Relaxed crystal structures

BiZnO2I (P4mm), relaxed in r2SCAN+D4:
{"group": "P4mm", "cell": {"a": 3.927, "c": 6.623}, "sites": [["Bi", "1a", 0, 0, 0.171], ["Zn", "1b", 0.5, 0.5, 0.8977], ["O", "2c", 0.5, 0, 0.0043], ["I", "1b", 0.5, 0.5, 0.5023]]}

LiBi3O4I2 (Amm2), relaxed in r2SCAN+D4:
{"group": "Amm2", "cell": {"a": 5.576, "b": 5.584, "c": 13.284}, "sites": [["Li", "2a", 0, 0, 0.186], ["Bi", "2b", 0.5, 0, 0.6455], ["Bi", "2b", 0.5, 0, 0.313], ["Bi", "2a", 0, 0, 0.8152], ["O", "8f", 0.2532, 0.2539, 0.231], ["I", "2b", 0.5, 0, -0.0172], ["I", "2a", 0, 0, 0.475]]}

LiBi3O4I2 (Cmcm), relaxed in r2SCAN+D4:
{"group": "Cmcm", "cell": {"a": 5.578, "b": 13.371, "c": 11.134}, "sites": [["Li", "4c", 0, 0.2128, 0.25], ["Bi", "4c", 0, 0.8402, 0.25], ["Bi", "8f", 0, 0.3333, -0.0046], ["O", "16h", 0.2539, 0.2559, 0.1232], ["I", "4a", 0, 0, 0], ["I", "4c", 0, 0.4976, 0.25]]}

BiCdO2I (Amm2), relaxed in r2SCAN+D4:
{"group": "Amm2", "cell": {"a": 4.062, "b": 3.924, "c": 13.572}, "sites": [["Bi", "2a", 0, 0, 0.077], ["Cd", "2b", 0.5, 0, 0.4201], ["O", "2b", 0.5, 0, 0.0079], ["O", "2a", 0, 0, 0.4956], ["I", "2b", 0.5, 0, 0.7536]]}

Y2Bi3O6I3 (Fmm2), relaxed in r2SCAN+D4:
{"group": "Fmm2", "cell": {"a": 5.634, "b": 16.733, "c": 13.19}, "sites": [["Y", "8c", 0, 0.3367, 0.163], ["Bi", "4a", 0, 0, 0.8302], ["Bi", "8c", 0, 0.3403, 0.8236], ["O", "8b", 0.25, 0.25, 0.2386], ["O", "16e", 0.265, 0.0875, 0.2529], ["I", "4a", 0, 0, 0.5073], ["I", "8c", 0, 0.3301, 0.514]]}
